Relaxed surfaces of LiNbO3 (R3c)

Miller indices refer to the conventional cell with roughly a = 5.1 Å, c = 13.9 Å. A slab's termination, or an adsorbate's site, needn't be the most stable one. Unless it was free, the lattice is the bulk crystal's, which may come from another functional.

A (11-20) slab (6 Li, 6 Nb and 18 O atoms), relaxed in RPBE with the first 14 atoms held:
30
Lattice="5.6164 0 0 0.7047 7.6573 0 0 0 23.3405" pbc="T T F"
O 3.511 1.981 10.016
O 1.644 4.892 10.069
O 4.452 4.892 10.646
O 0.703 1.981 10.698
O 2.905 7.304 11.041
Li 0.039 0.025 11.67
Nb 2.657 1.705 11.67
Li 0.391 3.854 11.67
Nb 3.01 5.533 11.67
O 2.553 3.475 12.3
O 1.055 5.81 12.642
O 4.1 1.063 12.695
O 1.292 1.063 13.272
O 3.863 5.81 13.324
O 1.473 5.488 7.38
O 1.423 1.217 8.115
O 5.176 3.522 8.385
Nb 6.038 5.374 8.748
Nb 5.584 1.675 8.999
O 5.502 7.349 8.993
Li 2.843 0.25 9.109
Li 3.371 3.776 9.311
Li 3.724 7.604 14.03
Li 3.195 4.078 14.231
O 5.15 3.52 14.348
Nb 5.936 5.504 14.342
Nb 5.686 1.545 14.593
O 5.528 7.351 14.956
O 1.775 5.046 15.225
O 1.121 1.659 15.96

A (11-20) slab with H added as an adsorbate (1 H, 6 Li, 6 Nb and 18 O atoms, net moment 1 μB), relaxed in RPBE with the first 18 atoms held:
31
Lattice="5.6164 0 0 0.7047 7.6573 0 0 0 23.3405" pbc="T T F"
O 1.473 5.488 6.13
O 1.423 1.217 6.865
O 5.176 3.522 7.135
Nb 6.038 5.374 7.498
Nb 5.584 1.675 7.749
O 5.502 7.349 7.743
Li 2.843 0.25 7.859
Li 3.371 3.776 8.061
O 3.511 1.981 8.766
O 1.644 4.892 8.819
O 0.703 1.981 9.448
O 4.452 4.892 9.396
O 2.905 7.304 9.791
Li 0.039 0.025 10.42
Nb 2.657 1.705 10.42
Li 0.391 3.854 10.42
Nb 3.01 5.533 10.42
O 2.553 3.475 11.05
O 1.034 5.82 11.332
O 4.231 1.258 11.508
O 3.823 5.767 12.08
O 1.473 1.086 12.363
O 5.22 3.565 12.892
Li 3.2 4.075 12.937
Nb 5.956 5.449 13.039
Li 3.568 7.402 13.004
Nb 5.433 1.513 13.086
O 5.465 7.253 13.658
O 1.816 5.057 13.952
O 5.278 1.913 15.007
H 5.169 1.129 15.571

A (11-20) slab with H added as an adsorbate (1 H, 6 Li, 6 Nb and 18 O atoms, net moment 1 μB), relaxed in RPBE with the first 18 atoms held:
31
Lattice="5.6164 0 0 0.7047 7.6573 0 0 0 23.3405" pbc="T T F"
O 1.473 5.488 6.13
O 1.423 1.217 6.865
O 5.176 3.522 7.135
Nb 6.038 5.374 7.498
Nb 5.584 1.675 7.749
O 5.502 7.349 7.743
Li 2.843 0.25 7.859
Li 3.371 3.776 8.061
O 3.511 1.981 8.766
O 1.644 4.892 8.819
O 0.703 1.981 9.448
O 4.452 4.892 9.396
O 2.905 7.304 9.791
Li 0.039 0.025 10.42
Nb 2.657 1.705 10.42
Li 0.391 3.854 10.42
Nb 3.01 5.533 10.42
O 2.553 3.475 11.05
O 1.038 5.945 11.463
O 4.296 1.027 11.622
O 3.825 5.772 12.08
O 1.605 1.069 12.361
O 5.181 3.609 12.666
Nb 5.552 1.725 12.899
Li 3.148 4.103 12.89
Li 3.633 7.438 13.019
Nb 5.928 5.375 13.085
O 1.739 4.826 13.982
O 4.998 6.63 14.265
O 5.233 1.355 14.593
H 5.431 7.339 14.804

A (11-20) slab (6 Li, 6 Nb and 18 O atoms), relaxed in RPBE with the first 18 atoms held:
30
Lattice="5.6164 0 0 0.7047 7.6573 0 0 0 23.3405" pbc="T T F"
O 1.473 5.488 6.13
O 1.423 1.217 6.865
O 5.176 3.522 7.135
Nb 6.038 5.374 7.498
Nb 5.584 1.675 7.749
O 5.502 7.349 7.743
Li 2.843 0.25 7.859
Li 3.371 3.776 8.061
O 3.511 1.981 8.766
O 1.644 4.892 8.819
O 0.703 1.981 9.448
O 4.452 4.892 9.396
O 2.905 7.304 9.791
Li 0.039 0.025 10.42
Nb 2.657 1.705 10.42
Li 0.391 3.854 10.42
Nb 3.01 5.533 10.42
O 2.553 3.475 11.05
O 4.075 1.08 11.44
O 0.996 5.721 11.398
O 1.338 1.044 12.037
O 3.81 5.746 12.099
Li 3.716 7.581 12.77
Li 3.162 4.032 12.974
O 5.129 3.471 13.116
Nb 5.906 5.448 13.106
Nb 5.69 1.505 13.343
O 5.516 7.323 13.68
O 1.747 5.003 13.991
O 1.092 1.617 14.733
